Relaxed structures from a DFT study of interstitial B at the metastable form of the Σ5 (310)[001] symmetric tilt grain boundary in θ-CuAl2

They can include metastable forms and reference structures, such as a clean host or a free molecule. Learned potentials proposed many of the starting structures, and made any amorphous part.

A slab (Al112BCu56), relaxed in r2SCAN with the first 24 atoms held:
169
Lattice="9.5995 0 0 -2.3999 9.4891 0 0 0 39.15" pbc="T T F"
Al 1.202 6.825 18.48
Al 6.001 6.825 18.48
Al 1.202 3.579 18.765
Al 6.001 3.579 18.765
Cu 0.028 1.049 19.015
Cu 2.376 1.049 19.015
Cu 4.827 1.049 19.015
Cu 7.175 1.049 19.015
Al -1.198 5.928 19.406
Al 3.602 5.928 19.406
Al 3.602 2.924 19.927
Al 8.401 2.924 19.927
Al -1.198 8.62 20.423
Al 3.602 8.62 20.423
Al 1.202 2.212 21.069
Al 6.001 2.212 21.069
Al 3.602 0.432 21.234
Al 8.401 0.432 21.234
Cu 0.023 4.559 21.152
Cu 2.381 4.559 21.152
Cu 4.822 4.559 21.152
Cu 7.181 4.559 21.152
Al 1.202 6.794 21.172
Al 6.001 6.794 21.172
Al -1.21 6.894 6.513
Al 3.59 6.894 6.511
Al 1.19 7.23 7.51
Al 5.989 7.23 7.508
Cu 2.391 5.013 7.65
Cu -0.01 5.013 7.654
Cu 4.79 5.013 7.654
Cu 7.19 5.013 7.65
Al 1.191 2.91 8.121
Al 5.99 2.91 8.122
Al -1.198 8.996 8.1
Al 3.6 8.996 8.1
Al 3.59 3.431 9.23
Al 8.39 3.431 9.23
Al -1.208 6.537 9.285
Al 3.592 6.537 9.285
Cu -0.004 1.213 9.484
Cu 2.391 1.215 9.485
Cu 4.796 1.213 9.484
Cu 7.191 1.215 9.485
Al 1.193 8.519 9.84
Al 5.993 8.519 9.839
Al 1.194 5.282 9.905
Al 5.994 5.282 9.906
Al 1.192 2.845 11.063
Al 5.991 2.845 11.063
Al -1.208 9.161 11.143
Al 3.591 9.161 11.142
Cu -0.006 6.916 11.446
Cu 2.394 6.916 11.447
Cu 4.794 6.917 11.446
Cu 7.194 6.916 11.447
Al 3.596 4.649 11.648
Al 8.396 4.649 11.647
Al 3.595 1.507 11.716
Al 8.394 1.507 11.715
Al 1.194 8.572 12.939
Al 5.995 8.572 12.939
Al 1.192 5.34 13.036
Al 5.992 5.34 13.037
Cu -0.005 3.11 13.312
Cu 2.39 3.112 13.309
Cu 4.795 3.111 13.312
Cu 7.19 3.112 13.309
Al 1.195 0.87 13.553
Al 5.995 0.87 13.551
Al -1.202 7.139 13.665
Al 3.598 7.139 13.665
Al 3.59 1.517 14.884
Al 8.39 1.517 14.884
Al 3.595 4.732 14.897
Al 8.395 4.732 14.897
Cu -0.009 8.787 15.169
Cu 2.403 8.787 15.165
Cu 4.791 8.788 15.167
Cu 7.203 8.787 15.167
Al 1.2 6.546 15.449
Al 6.001 6.546 15.449
Al 1.199 3.379 15.56
Al 5.999 3.38 15.561
Al 1.201 0.954 16.745
Al 6 0.954 16.745
Al -1.202 7.305 16.877
Al 3.598 7.302 16.871
Cu -0.005 5.03 17.146
Cu 2.407 5.03 17.148
Cu 4.794 5.031 17.147
Cu 7.208 5.031 17.149
Al 3.605 2.715 17.241
Al 8.403 2.715 17.241
Al 1.201 9.152 17.331
Al 6.001 9.152 17.33
Al 3.6 2.858 22.687
Al 8.402 2.86 22.689
Al -1.196 6.101 22.706
Al 3.605 6.101 22.697
Cu 0.002 8.316 22.802
Cu 2.403 8.318 22.789
Cu 4.803 8.32 22.797
Cu 7.203 8.318 22.805
Al 1.199 0.986 23.332
Al 6.002 0.983 23.336
Al 1.196 4.267 23.37
Al 5.998 4.27 23.363
Al 3.602 0.334 24.535
Al 8.404 0.336 24.542
Al 1.199 6.728 24.456
Al 6.007 6.724 24.456
Cu -0.004 2.597 24.881
Cu 2.4 2.594 24.876
Cu 4.801 2.601 24.87
Cu 7.204 2.605 24.874
Al 3.593 4.85 25.102
Al -1.197 4.858 25.113
Al -1.198 8.037 25.115
Al 3.597 8.053 25.088
Al 1.202 0.935 26.394
Al 6.007 0.95 26.376
Al 1.199 4.167 26.498
Al 6 4.182 26.481
Cu -0.003 6.409 26.741
Cu 2.393 6.43 26.689
Cu 4.805 6.438 26.681
Cu 7.209 6.416 26.737
Al 1.173 8.652 26.957
Al 6.032 8.662 26.967
Al 3.596 2.324 27.086
Al 8.41 2.351 27.113
Al 3.603 4.779 28.188
Al 3.606 8.034 28.228
Al -1.192 4.771 28.334
Al -1.194 7.914 28.447
Cu 0.016 0.677 28.646
Cu 2.397 0.675 28.624
Cu 4.8 0.713 28.589
Cu 7.203 0.718 28.609
Al 1.172 2.912 28.887
Al 6.03 2.932 28.872
Al 6.014 6.108 28.949
Al 1.185 6.144 28.971
Al 5.971 8.549 30.139
Al 8.401 2.231 30.209
Al 3.608 2.264 30.188
Al 1.238 8.594 30.17
Cu 2.404 4.475 30.385
Cu 4.802 4.472 30.388
Al 3.603 6.754 30.485
Cu 0.013 4.468 30.623
Cu 7.195 4.466 30.61
Al 1.22 0.403 30.93
Al 5.979 0.453 30.888
Al -1.185 6.653 30.9
Al 1.399 2.88 32.113
Al 5.804 2.891 32.127
Al 1.378 6.087 32.059
Al 5.83 6.06 32.062
Cu 7.182 8.187 32.336
Cu 0.03 8.239 32.36
Cu 4.768 8.216 32.368
Cu 2.416 8.26 32.423
Al 8.402 0.835 32.557
Al 3.608 0.998 32.573
Al 8.4 3.454 32.65
Al 3.598 4.344 32.69
B 3.588 6.523 32.726

A slab (Al112BCu56), relaxed in r2SCAN with the first 24 atoms held:
169
Lattice="9.5995 0 0 -2.3999 9.4891 0 0 0 39.15" pbc="T T F"
Al 1.202 6.825 18.48
Al 6.001 6.825 18.48
Al 1.202 3.579 18.765
Al 6.001 3.579 18.765
Cu 0.028 1.049 19.015
Cu 2.376 1.049 19.015
Cu 4.827 1.049 19.015
Cu 7.175 1.049 19.015
Al -1.198 5.928 19.406
Al 3.602 5.928 19.406
Al 3.602 2.924 19.927
Al 8.401 2.924 19.927
Al -1.198 8.62 20.423
Al 3.602 8.62 20.423
Al 1.202 2.212 21.069
Al 6.001 2.212 21.069
Al 3.602 0.432 21.234
Al 8.401 0.432 21.234
Cu 0.023 4.559 21.152
Cu 2.381 4.559 21.152
Cu 4.822 4.559 21.152
Cu 7.181 4.559 21.152
Al 1.202 6.794 21.172
Al 6.001 6.794 21.172
Al -1.209 6.899 6.509
Al 3.591 6.899 6.51
Al 1.19 7.235 7.507
Al 5.99 7.235 7.507
Cu 2.392 5.019 7.65
Cu 7.191 5.019 7.649
Cu -0.009 5.018 7.651
Cu 4.791 5.019 7.652
Al 1.192 2.916 8.121
Al 5.992 2.916 8.121
Al -1.192 9 8.1
Al 3.608 9.001 8.1
Al 3.593 3.438 9.231
Al 8.392 3.437 9.229
Al -1.208 6.542 9.284
Al 3.592 6.542 9.284
Cu -0.001 1.218 9.483
Cu 2.393 1.221 9.484
Cu 4.798 1.218 9.483
Cu 7.193 1.221 9.484
Al 1.196 8.524 9.839
Al 5.995 8.524 9.839
Al 1.194 5.287 9.904
Al 5.994 5.287 9.904
Al 1.194 2.85 11.062
Al 5.993 2.85 11.062
Al -1.207 9.166 11.142
Al 3.593 9.167 11.143
Cu -0.006 6.921 11.444
Cu 2.395 6.921 11.447
Cu 4.794 6.921 11.445
Cu 7.194 6.921 11.447
Al 3.597 4.655 11.649
Al 8.397 4.654 11.646
Al 3.596 1.511 11.715
Al 8.396 1.511 11.714
Al 1.195 8.575 12.938
Al 5.995 8.576 12.938
Al 1.192 5.346 13.037
Al 5.992 5.346 13.036
Cu -0.004 3.115 13.311
Cu 2.39 3.116 13.309
Cu 4.796 3.115 13.312
Cu 7.19 3.117 13.308
Al 1.196 0.874 13.551
Al 5.995 0.874 13.552
Al -1.201 7.142 13.665
Al 3.598 7.142 13.665
Al 3.591 1.519 14.883
Al 8.389 1.52 14.883
Al 3.596 4.735 14.898
Al 8.396 4.735 14.897
Cu -0.009 8.79 15.166
Cu 2.404 8.79 15.167
Cu 4.791 8.79 15.167
Cu 7.203 8.79 15.166
Al 1.2 6.549 15.45
Al 6 6.549 15.451
Al 1.201 3.382 15.56
Al 6 3.382 15.56
Al 1.2 0.956 16.745
Al 6.001 0.957 16.744
Al -1.201 7.308 16.878
Al 3.598 7.31 16.881
Cu -0.005 5.032 17.147
Cu 2.408 5.033 17.148
Cu 4.795 5.032 17.147
Cu 7.208 5.033 17.147
Al 3.604 2.718 17.24
Al 8.406 2.717 17.241
Al 1.2 9.153 17.329
Al 6 9.153 17.331
Al 3.599 2.857 22.687
Al 8.399 2.855 22.681
Al -1.196 6.094 22.71
Al 3.604 6.096 22.71
Cu 0.004 8.312 22.803
Cu 2.403 8.312 22.8
Cu 4.802 8.313 22.8
Cu 7.203 8.312 22.791
Al 1.2 0.977 23.332
Al 5.995 0.978 23.332
Al 1.195 4.264 23.368
Al 5.999 4.269 23.367
Al 3.602 0.328 24.546
Al 8.403 0.327 24.535
Al 1.205 6.717 24.47
Al 6.005 6.727 24.465
Cu -0.005 2.591 24.867
Cu 2.397 2.591 24.876
Cu 4.794 2.598 24.871
Cu 7.199 2.592 24.864
Al -1.202 4.847 25.114
Al 3.589 4.848 25.123
Al -1.198 8.041 25.102
Al 3.599 8.03 25.108
Al 1.202 0.938 26.392
Al 5.986 0.934 26.373
Al 1.192 4.164 26.491
Al 6 4.179 26.471
Cu 0.001 6.422 26.724
Cu 2.402 6.411 26.747
Cu 4.793 6.414 26.736
Cu 7.195 6.432 26.712
Al 1.197 8.652 26.972
Al 5.985 8.659 26.96
Al 3.592 2.333 27.093
Al 8.395 2.335 27.079
Al -1.205 4.771 28.24
Al 3.599 4.74 28.309
Al 3.601 7.947 28.408
Al -1.22 7.955 28.362
Cu -0.01 0.705 28.606
Cu 4.792 0.689 28.612
Cu 7.188 0.714 28.588
Cu 2.387 0.7 28.651
Al 1.229 2.941 28.91
Al 5.983 2.952 28.85
Al 1.219 6.069 28.978
Al 5.986 6.106 28.976
Al 1.144 8.51 30.112
Al 5.975 8.547 30.136
Al 8.406 2.27 30.218
Al 3.615 2.128 30.303
Cu 0.003 4.477 30.476
Cu 7.201 4.474 30.456
Cu 2.417 4.455 30.642
Cu 4.802 4.469 30.558
Al 6.093 0.453 30.827
Al -1.281 6.692 30.763
Al 1.1 0.391 30.873
Al 3.564 6.748 30.873
Al 1.171 6.188 31.993
B 4.746 1.46 32.195
Al 1.054 2.889 32.176
Al 6.356 2.881 32.181
Al 5.986 5.992 32.156
Cu -0.109 8.183 32.326
Cu 2.268 8.676 32.35
Cu 7.107 8.209 32.374
Cu 4.757 8.262 32.355
Al 8.463 0.969 32.617
Al 3.724 3.43 32.629
Al 8.456 4.412 32.747
Al 2.827 0.923 32.945

A slab (Al112BCu56), relaxed in r2SCAN with the first 24 atoms held:
169
Lattice="9.5995 0 0 -2.3999 9.4891 0 0 0 39.15" pbc="T T F"
Al 1.202 6.825 18.48
Al 6.001 6.825 18.48
Al 1.202 3.579 18.765
Al 6.001 3.579 18.765
Cu 0.028 1.049 19.015
Cu 2.376 1.049 19.015
Cu 4.827 1.049 19.015
Cu 7.175 1.049 19.015
Al -1.198 5.928 19.406
Al 3.602 5.928 19.406
Al 3.602 2.924 19.927
Al 8.401 2.924 19.927
Al -1.198 8.62 20.423
Al 3.602 8.62 20.423
Al 1.202 2.212 21.069
Al 6.001 2.212 21.069
Al 3.602 0.432 21.234
Al 8.401 0.432 21.234
Cu 0.023 4.559 21.152
Cu 2.381 4.559 21.152
Cu 4.822 4.559 21.152
Cu 7.181 4.559 21.152
Al 1.202 6.794 21.172
Al 6.001 6.794 21.172
Al -1.213 6.892 6.511
Al 3.587 6.893 6.511
Al 1.186 7.229 7.508
Al 5.986 7.228 7.509
Cu 2.388 5.012 7.65
Cu 7.187 5.012 7.65
Cu -0.012 5.012 7.652
Cu 4.787 5.012 7.654
Al 1.188 2.909 8.12
Al 5.988 2.909 8.122
Al -1.199 8.994 8.101
Al 3.6 8.994 8.101
Al 3.588 3.431 9.231
Al 8.388 3.43 9.23
Al -1.212 6.534 9.285
Al 3.588 6.535 9.285
Cu -0.006 1.212 9.484
Cu 2.389 1.214 9.484
Cu 4.794 1.212 9.485
Cu 7.189 1.214 9.485
Al 1.191 8.518 9.84
Al 5.991 8.519 9.84
Al 1.191 5.28 9.905
Al 5.99 5.28 9.905
Al 1.19 2.844 11.062
Al 5.989 2.844 11.063
Al -1.211 9.16 11.143
Al 3.589 9.161 11.144
Cu -0.009 6.915 11.445
Cu 2.391 6.915 11.447
Cu 4.791 6.915 11.445
Cu 7.191 6.915 11.447
Al 3.593 4.648 11.647
Al 8.393 4.648 11.647
Al 3.592 1.506 11.715
Al 8.393 1.506 11.715
Al 1.193 8.571 12.939
Al 5.993 8.57 12.938
Al 1.188 5.339 13.037
Al 5.988 5.34 13.037
Cu -0.007 3.11 13.312
Cu 2.388 3.112 13.31
Cu 4.793 3.11 13.313
Cu 7.188 3.112 13.309
Al 1.194 0.869 13.552
Al 5.993 0.87 13.553
Al -1.204 7.139 13.665
Al 3.595 7.139 13.665
Al 3.588 1.517 14.885
Al 8.387 1.517 14.885
Al 3.594 4.731 14.897
Al 8.394 4.732 14.897
Cu -0.01 8.787 15.168
Cu 2.402 8.787 15.167
Cu 4.789 8.787 15.167
Cu 7.202 8.787 15.166
Al 1.2 6.545 15.449
Al 5.999 6.546 15.449
Al 1.198 3.38 15.561
Al 5.998 3.38 15.56
Al 1.2 0.955 16.744
Al 6 0.955 16.745
Al -1.202 7.304 16.873
Al 3.597 7.304 16.875
Cu -0.005 5.031 17.146
Cu 2.408 5.031 17.148
Cu 4.795 5.031 17.146
Cu 7.207 5.032 17.148
Al 3.606 2.717 17.241
Al 8.404 2.716 17.242
Al 1.2 9.153 17.33
Al 6 9.153 17.33
Al 3.597 2.857 22.688
Al 8.404 2.857 22.684
Al -1.195 6.094 22.711
Al 3.604 6.096 22.711
Cu 0.001 8.314 22.807
Cu 2.401 8.31 22.799
Cu 4.802 8.312 22.795
Cu 7.202 8.314 22.801
Al 1.2 0.983 23.334
Al 5.997 0.976 23.33
Al 1.196 4.266 23.367
Al 5.999 4.265 23.363
Al 3.6 0.327 24.539
Al 8.401 0.328 24.536
Al 1.197 6.72 24.475
Al 6.005 6.717 24.462
Cu -0.002 2.596 24.874
Cu 2.398 2.596 24.88
Cu 4.795 2.593 24.869
Cu 7.199 2.596 24.864
Al 3.587 4.848 25.113
Al -1.2 4.854 25.119
Al -1.204 8.037 25.117
Al 3.6 8.027 25.102
Al 1.201 0.943 26.385
Al 6.005 0.933 26.366
Al 1.193 4.165 26.508
Al 5.997 4.182 26.458
Cu -0.004 6.413 26.743
Cu 2.396 6.407 26.743
Cu 4.795 6.408 26.717
Cu 7.197 6.419 26.724
Al 1.184 8.646 26.961
Al 6.007 8.649 26.96
Al 3.603 2.347 27.098
Al 8.395 2.357 27.082
Al -1.205 4.771 28.304
Al 3.604 4.763 28.309
Al 3.614 7.928 28.365
Al -1.211 7.967 28.371
Cu 0.015 0.739 28.61
Cu 2.384 0.718 28.622
Cu 4.793 0.671 28.572
Cu 7.21 0.694 28.566
Al 5.992 2.937 28.819
Al 1.208 2.988 28.928
Al 1.19 6.07 28.997
Al 6.001 6.131 28.973
Al 1.138 8.539 30.119
Al 6.065 8.576 30.12
Al 3.599 2.266 30.166
Al 8.41 2.281 30.153
Cu 4.834 4.49 30.532
Cu 7.175 4.491 30.52
Cu -0.027 4.491 30.621
Cu 2.431 4.491 30.629
Al 5.992 0.051 30.688
Al -1.238 6.745 30.805
Al 3.654 6.712 30.843
Al 1.219 0.526 30.948
Al 6.027 2.348 31.707
Al 1.187 6.164 31.964
Al 1.213 2.926 32.213
Al 6.02 6.2 32.257
Cu 7.214 8.317 32.337
Cu 2.391 8.239 32.395
Cu 0.008 8.281 32.353
Cu 4.832 8.31 32.383
Al 3.588 0.92 32.575
Al 8.5 0.965 32.578
B 6.015 4.185 32.644
Al 3.862 3.607 32.69
Al 8.17 3.642 32.682

A slab (Al112BCu56), relaxed in r2SCAN with the first 24 atoms held:
169
Lattice="9.5995 0 0 -2.3999 9.4891 0 0 0 39.15" pbc="T T F"
Al 1.202 6.825 18.48
Al 6.001 6.825 18.48
Al 1.202 3.579 18.765
Al 6.001 3.579 18.765
Cu 0.028 1.049 19.015
Cu 2.376 1.049 19.015
Cu 4.827 1.049 19.015
Cu 7.175 1.049 19.015
Al -1.198 5.928 19.406
Al 3.602 5.928 19.406
Al 3.602 2.924 19.927
Al 8.401 2.924 19.927
Al -1.198 8.62 20.423
Al 3.602 8.62 20.423
Al 1.202 2.212 21.069
Al 6.001 2.212 21.069
Al 3.602 0.432 21.234
Al 8.401 0.432 21.234
Cu 0.023 4.559 21.152
Cu 2.381 4.559 21.152
Cu 4.822 4.559 21.152
Cu 7.181 4.559 21.152
Al 1.202 6.794 21.172
Al 6.001 6.794 21.172
Al -1.213 6.893 6.513
Al 3.587 6.892 6.513
Al 1.187 7.228 7.51
Al 5.986 7.229 7.51
Cu -0.012 5.012 7.655
Cu 2.388 5.012 7.652
Cu 4.788 5.011 7.654
Cu 7.188 5.012 7.651
Al 1.188 2.908 8.123
Al 5.988 2.908 8.121
Al -1.2 8.995 8.1
Al 3.6 8.995 8.1
Al 3.589 3.43 9.231
Al 8.387 3.43 9.231
Al -1.211 6.536 9.286
Al 3.588 6.536 9.286
Cu -0.006 1.211 9.485
Cu 2.389 1.214 9.485
Cu 4.793 1.211 9.485
Cu 7.188 1.214 9.485
Al 1.191 8.518 9.841
Al 5.991 8.518 9.841
Al 1.191 5.28 9.907
Al 5.991 5.28 9.906
Al 1.19 2.843 11.063
Al 5.99 2.843 11.062
Al -1.211 9.16 11.143
Al 3.588 9.16 11.143
Cu -0.009 6.915 11.446
Cu 2.391 6.915 11.448
Cu 4.791 6.915 11.446
Cu 7.191 6.914 11.448
Al 3.594 4.648 11.648
Al 8.393 4.648 11.648
Al 3.592 1.505 11.716
Al 8.392 1.505 11.716
Al 1.192 8.57 12.939
Al 5.992 8.57 12.94
Al 1.189 5.34 13.038
Al 5.988 5.339 13.037
Cu -0.007 3.11 13.312
Cu 2.388 3.111 13.31
Cu 4.793 3.109 13.312
Cu 7.187 3.111 13.309
Al 1.194 0.869 13.552
Al 5.993 0.869 13.552
Al -1.203 7.138 13.666
Al 3.596 7.138 13.666
Al 3.588 1.516 14.886
Al 8.387 1.516 14.884
Al 3.595 4.732 14.898
Al 8.395 4.731 14.897
Cu -0.01 8.787 15.168
Cu 2.402 8.787 15.167
Cu 4.79 8.787 15.168
Cu 7.202 8.787 15.167
Al 1.199 6.546 15.449
Al 5.998 6.545 15.449
Al 1.198 3.38 15.561
Al 5.999 3.38 15.561
Al 1.2 0.955 16.745
Al 6 0.955 16.744
Al -1.202 7.305 16.877
Al 3.597 7.304 16.876
Cu -0.005 5.031 17.147
Cu 2.408 5.032 17.149
Cu 4.795 5.031 17.146
Cu 7.207 5.031 17.148
Al 3.605 2.717 17.242
Al 8.405 2.717 17.24
Al 1.2 9.153 17.33
Al 6 9.153 17.331
Al 3.604 2.855 22.689
Al 8.398 2.854 22.687
Al -1.197 6.101 22.702
Al 3.604 6.099 22.705
Cu 0.001 8.317 22.796
Cu 2.402 8.317 22.8
Cu 4.801 8.317 22.802
Cu 7.2 8.316 22.797
Al 1.199 0.983 23.334
Al 5.998 0.986 23.332
Al 1.198 4.263 23.365
Al 5.997 4.26 23.366
Al 1.202 6.721 24.45
Al 3.601 0.332 24.54
Al 8.399 0.331 24.541
Al 5.998 6.721 24.454
Cu -0.004 2.595 24.871
Cu 2.402 2.594 24.876
Cu 4.799 2.593 24.884
Cu 7.2 2.596 24.88
Al -1.212 4.848 25.113
Al 3.601 4.848 25.109
Al 3.599 8.045 25.104
Al -1.203 8.05 25.096
Al 1.206 0.948 26.388
Al 6.006 0.945 26.398
Al 1.194 4.182 26.465
Al 5.995 4.168 26.509
Cu -0.013 6.438 26.692
Cu 2.406 6.431 26.7
Cu 4.801 6.42 26.706
Cu 7.19 6.429 26.706
Al 1.208 8.665 26.966
Al 5.995 8.669 26.971
Al 3.603 2.351 27.104
Al 8.408 2.369 27.098
Al 3.607 4.78 28.284
Al 8.382 4.794 28.276
Al -1.234 7.985 28.337
Al 3.644 7.976 28.345
Cu 0.006 0.739 28.604
Cu 2.411 0.713 28.615
Cu 4.819 0.712 28.636
Cu 7.199 0.739 28.624
Al 1.196 6.084 28.843
Al 1.209 2.98 28.867
Al 5.99 2.977 28.932
Al 5.986 6.128 28.97
Al 1.243 8.561 30.082
Al 5.987 8.605 30.134
Al 3.605 2.293 30.214
Al 8.4 2.318 30.177
Cu 0.021 4.568 30.536
Cu 4.77 4.512 30.582
Cu 7.209 4.521 30.564
Cu 2.371 4.565 30.567
Al -1.205 6.736 30.725
Al 3.591 6.756 30.742
Al 1.22 0.23 30.816
Al 5.995 0.457 30.94
B 1.212 6.548 31.026
Al 1.182 2.641 31.884
Al 5.992 6.175 31.968
Al 5.999 2.872 32.112
Cu 0.061 8.056 32.296
Cu 2.383 8.179 32.301
Cu 4.811 8.3 32.348
Cu 7.212 8.256 32.371
Al 3.494 0.871 32.573
Al 8.447 0.984 32.569
Al 3.511 3.669 32.738
Al 8.47 3.737 32.708
Al 1.187 5.335 32.882

A slab (Al112BCu56), relaxed in r2SCAN with the first 24 atoms held:
169
Lattice="9.5995 0 0 -2.3999 9.4891 0 0 0 39.15" pbc="T T F"
Al 1.202 6.825 18.48
Al 6.001 6.825 18.48
Al 1.202 3.579 18.765
Al 6.001 3.579 18.765
Cu 0.028 1.049 19.015
Cu 2.376 1.049 19.015
Cu 4.827 1.049 19.015
Cu 7.175 1.049 19.015
Al -1.198 5.928 19.406
Al 3.602 5.928 19.406
Al 3.602 2.924 19.927
Al 8.401 2.924 19.927
Al -1.198 8.62 20.423
Al 3.602 8.62 20.423
Al 1.202 2.212 21.069
Al 6.001 2.212 21.069
Al 3.602 0.432 21.234
Al 8.401 0.432 21.234
Cu 0.023 4.559 21.152
Cu 2.381 4.559 21.152
Cu 4.822 4.559 21.152
Cu 7.181 4.559 21.152
Al 1.202 6.794 21.172
Al 6.001 6.794 21.172
Al -1.167 6.891 6.489
Al 3.552 6.899 6.496
Al 1.189 7.247 7.509
Al 5.995 7.398 7.464
Cu -0.008 5.031 7.663
Cu 2.406 5.042 7.678
Cu 4.8 5.137 7.689
Cu 7.184 5.127 7.676
Al -1.392 9.077 7.958
Al 3.79 9.083 7.962
Al 1.212 2.962 8.124
Al 5.975 3.013 8.133
B 5.999 9.431 8.15
Al 3.595 3.455 9.241
Al 8.39 3.503 9.246
Al -1.165 6.63 9.279
Al 3.558 6.647 9.281
Cu -0.021 1.229 9.429
Cu 2.387 1.201 9.423
Cu 4.803 1.217 9.413
Cu 7.215 1.25 9.41
Al 1.201 8.524 9.81
Al 1.201 5.288 9.923
Al 5.999 5.311 9.928
Al 5.993 8.484 10.064
Al 1.185 2.815 11.05
Al 6.003 2.837 11.033
Al 3.552 9.193 11.136
Al -1.161 9.187 11.151
Cu 0.005 6.928 11.459
Cu 2.388 6.929 11.461
Cu 4.783 6.904 11.478
Cu 7.215 6.904 11.479
Al 3.597 1.521 11.664
Al 8.395 1.518 11.711
Al 3.586 4.671 11.665
Al 8.409 4.664 11.668
Al 1.196 8.597 12.936
Al 6.001 8.576 12.955
Al 1.196 5.344 13.052
Al 5.993 5.335 13.057
Cu -0.001 3.112 13.304
Cu 2.397 3.113 13.296
Cu 4.793 3.108 13.293
Cu 7.188 3.107 13.297
Al 1.201 0.877 13.556
Al 5.993 0.87 13.552
Al -1.189 7.149 13.68
Al 3.59 7.144 13.674
Al 3.598 1.523 14.873
Al 8.389 1.523 14.887
Al 3.597 4.726 14.897
Al 8.394 4.732 14.892
Cu -0.004 8.797 15.171
Cu 2.405 8.794 15.168
Cu 4.794 8.789 15.17
Cu 7.206 8.793 15.171
Al 6.005 6.546 15.455
Al 1.199 6.551 15.454
Al 1.199 3.381 15.554
Al 5.999 3.377 15.553
Al 1.201 0.961 16.748
Al 6.002 0.958 16.745
Al -1.199 7.306 16.876
Al 3.598 7.301 16.868
Cu -0.006 5.033 17.148
Cu 2.407 5.03 17.144
Cu 4.794 5.027 17.144
Al 3.602 2.715 17.237
Al 8.404 2.719 17.245
Cu 7.207 5.031 17.151
Al 1.202 9.154 17.331
Al 6.002 9.155 17.332
Al 3.602 2.856 22.684
Al 8.402 2.856 22.685
Al -1.195 6.096 22.711
Al 3.604 6.097 22.709
Cu 0.002 8.315 22.8
Cu 2.402 8.314 22.799
Cu 4.802 8.315 22.8
Cu 7.202 8.314 22.798
Al 1.2 0.981 23.332
Al 6 0.98 23.331
Al 1.198 4.269 23.367
Al 5.998 4.269 23.366
Al 3.601 0.331 24.541
Al 8.401 0.331 24.54
Al 1.201 6.722 24.466
Al 6.001 6.722 24.465
Cu -0.001 2.596 24.871
Cu 2.401 2.597 24.87
Cu 4.799 2.595 24.87
Cu 7.2 2.598 24.87
Al -1.202 4.853 25.12
Al 3.596 4.853 25.119
Al -1.201 8.041 25.105
Al 3.598 8.04 25.105
Al 1.204 0.941 26.384
Al 6.004 0.941 26.383
Al 1.198 4.176 26.488
Al 5.997 4.175 26.488
Cu -0.002 6.426 26.724
Cu 2.4 6.427 26.728
Cu 4.798 6.426 26.724
Cu 7.199 6.427 26.727
Al 1.198 8.658 26.97
Al 5.998 8.658 26.969
Al 3.603 2.339 27.084
Al 8.402 2.34 27.085
Al -1.199 4.767 28.263
Al 3.601 4.766 28.262
Al -1.196 7.963 28.379
Al 3.604 7.963 28.38
Cu 0.006 0.707 28.608
Cu 2.4 0.708 28.609
Cu 4.806 0.707 28.608
Cu 7.199 0.708 28.608
Al 1.199 2.946 28.881
Al 5.999 2.946 28.88
Al 1.197 6.122 28.971
Al 5.997 6.122 28.971
Al 1.204 8.573 30.134
Al 6.003 8.573 30.133
Al 3.6 2.264 30.18
Al 8.399 2.264 30.18
Cu -0.005 4.492 30.514
Cu 2.405 4.492 30.514
Cu 4.795 4.492 30.514
Cu 7.205 4.493 30.514
Al -1.201 6.725 30.801
Al 3.598 6.726 30.803
Al 1.201 0.366 30.868
Al 6.001 0.366 30.868
Al 1.204 2.791 32.009
Al 6.004 2.791 32.009
Al 1.199 6.125 31.966
Al 6 6.125 31.965
Cu 0.01 8.259 32.36
Cu 2.389 8.259 32.361
Cu 4.81 8.26 32.361
Cu 7.189 8.259 32.361
Al 3.602 0.94 32.568
Al 8.401 0.941 32.569
Al 3.603 3.66 32.63
Al 8.403 3.661 32.63
